Relaxed structures: Fm-3m NaBr(110) on I4/mmm Nd2O2Te(103)

3 cells of NaBr(110) on 2 of Nd2O2Te(103), with [1-10] along [010]; the film is strained by +0.1% and −2.9% in the plane and +1.5% along its normal. The learned potential PET-MAD placed the film on the substrate, for up to three pairs of terminations. DFT then relaxed up to 6 Å on each side of the interface, with the rest of the substrate held and the rest of the film rigid, and the same atoms of each slab alone.

The interface (27 Br, 27 Na, 28 Nd, 28 O and 14 Te atoms), relaxed in r2SCAN+rVV10:
124
Lattice="4.0456 0 0 0 17.6846 0 0 0 51.84" pbc="T T F"
O 2.025 3.983 6.595
O 0.002 12.826 6.595
Nd 2.021 1.726 7.309
Nd 4.042 4.866 7.316
Te 2.017 7.786 7.292
Nd 4.044 10.568 7.309
Nd 2.019 13.708 7.316
Te 4.04 16.628 7.292
O 0 2.642 8.072
O 2.023 11.484 8.072
O 2.024 1.303 9.583
O 0.001 10.145 9.583
Nd 4.044 7.848 10.212
Nd 2.021 16.691 10.212
Te 2.023 5.015 10.278
Te 0.001 13.857 10.278
Nd 0 2.17 10.432
Nd 2.023 11.012 10.432
O 2.023 8.751 11.068
O 0 17.593 11.068
O 0 7.379 12.586
O 2.023 16.221 12.586
Te 2.023 2.264 13.322
Nd 0 5.143 13.258
Te 0 11.106 13.322
Nd 2.023 13.985 13.258
Nd 2.023 8.226 13.386
Nd 0 17.069 13.386
O 2.023 5.99 14.058
O 0 14.833 14.058
O 0 4.602 15.529
O 2.023 13.445 15.529
Nd 0 2.367 16.201
Nd 2.023 11.209 16.201
Nd 2.023 5.45 16.329
Te 0 8.329 16.265
Nd 0 14.292 16.329
Te 2.023 17.172 16.265
O 2.023 3.214 17
O 0 12.056 17
O 0 1.826 18.471
O 2.023 10.668 18.471
Nd 2.023 8.432 19.143
Nd 0 17.275 19.143
Te 0 5.553 19.207
Te 2.023 14.395 19.207
Nd 2.023 2.673 19.271
Nd 0 11.516 19.271
O 2.023 0.438 19.943
O 0 9.28 19.943
O 2.023 7.9 21.404
O 0 16.726 21.43
Nd 2.023 5.681 22.044
Te 0 2.755 22.115
Nd 0 14.493 22.111
Te 2.022 11.656 22.231
Nd 2.023 17.585 22.224
Nd 0 8.733 22.252
O 0 6.48 22.868
O 2.022 15.348 22.913
O 2.022 5.129 24.301
O 0 13.984 24.438
Nd 2.022 2.932 24.887
Te 2.023 8.815 25.023
Nd 4.045 5.914 25.149
Nd 0 11.754 25.127
Te 4.043 0.034 25.202
Nd 2.022 14.854 25.173
O 4.045 3.656 25.642
O 2.023 12.634 25.953
Na 2.017 0.603 27.772
Br 2.021 5.452 27.778
Br 0 10.546 27.997
Na 2.021 8.315 28.118
Br 2.017 15.537 28.23
Na 2.022 12.657 28.272
Na 4.042 4.653 29.842
Br 4.04 1.431 29.873
Na 4.04 16.108 30.262
Br 4.041 7.603 30.355
Br 4.04 13.223 30.519
Na 4.04 10.403 30.732
Na 2.017 1.559 32.224
Br 2.018 4.449 32.213
Na 2.018 7.358 32.412
Br 2.017 16.327 32.396
Na 2.017 13.381 32.507
Br 2.017 10.367 32.599
Br 4.04 1.54 34.545
Na 4.04 4.488 34.545
Br 4.04 7.435 34.545
Na 4.04 10.383 34.545
Br 4.04 13.33 34.545
Na 4.04 16.277 34.545
Na 2.017 1.54 36.659
Br 2.017 4.488 36.659
Na 2.017 7.435 36.659
Br 2.017 10.383 36.659
Na 2.017 13.33 36.659
Br 2.017 16.277 36.659
Br 4.04 1.54 38.774
Na 4.04 4.488 38.774
Br 4.04 7.435 38.774
Na 4.04 10.383 38.774
Br 4.04 13.33 38.774
Na 4.04 16.277 38.774
Na 2.014 1.539 40.854
Br 2.019 4.486 40.906
Na 2.014 7.434 40.854
Br 2.019 10.381 40.906
Na 2.014 13.329 40.854
Br 2.019 16.276 40.906
Br 4.038 1.539 42.965
Br 4.038 7.433 42.965
Br 4.038 13.328 42.965
Na 0.003 4.488 43.089
Na 0.003 10.383 43.089
Na 0.003 16.278 43.089
Na 2.012 1.54 44.943
Na 2.012 7.435 44.943
Na 2.012 13.33 44.943
Br 2.024 4.485 45.166
Br 2.024 10.38 45.166
Br 2.024 16.275 45.166

The strained slab of Fm-3m NaBr(110) alone (27 Br and 27 Na atoms), relaxed in r2SCAN+rVV10:
54
Lattice="4.0456 0 0 0 17.6846 0 0 0 30.24" pbc="T T F"
Br 2.022 4.498 6.616
Br 2.021 10.394 6.615
Br 2.016 16.29 6.616
Na 2.012 1.553 6.833
Na 2.013 7.444 6.831
Na 2.012 13.344 6.832
Na 4.045 4.501 8.685
Na 4.041 10.395 8.68
Na 4.04 16.291 8.685
Br 4.037 1.552 8.814
Br 4.038 7.447 8.812
Br 4.037 13.342 8.812
Na 2.016 1.55 10.925
Br 2.018 4.5 10.876
Na 2.015 7.448 10.924
Br 2.018 10.394 10.876
Na 2.016 13.338 10.925
Br 2.017 16.288 10.877
Br 4.04 1.554 13.004
Na 4.04 4.502 13.004
Br 4.04 7.449 13.004
Na 4.04 10.397 13.004
Br 4.04 13.344 13.004
Na 4.04 16.292 13.004
Na 2.017 1.554 15.119
Br 2.017 4.502 15.119
Na 2.017 7.449 15.119
Br 2.017 10.397 15.119
Na 2.017 13.344 15.119
Br 2.017 16.292 15.119
Br 4.04 1.554 17.233
Na 4.04 4.502 17.233
Br 4.04 7.449 17.233
Na 4.04 10.397 17.233
Br 4.04 13.344 17.233
Na 4.04 16.292 17.233
Na 2.014 1.553 19.313
Na 2.014 7.448 19.313
Na 2.014 13.343 19.313
Br 2.019 4.5 19.365
Br 2.019 10.395 19.365
Br 2.019 16.29 19.365
Br 4.037 1.553 21.424
Br 4.037 7.448 21.424
Br 4.037 13.343 21.424
Na 0.002 4.503 21.548
Na 0.002 10.398 21.548
Na 0.002 16.292 21.548
Na 2.011 1.555 23.402
Na 2.011 7.449 23.402
Na 2.011 13.344 23.402
Br 2.024 4.5 23.625
Br 2.024 10.395 23.625
Br 2.024 16.29 23.625
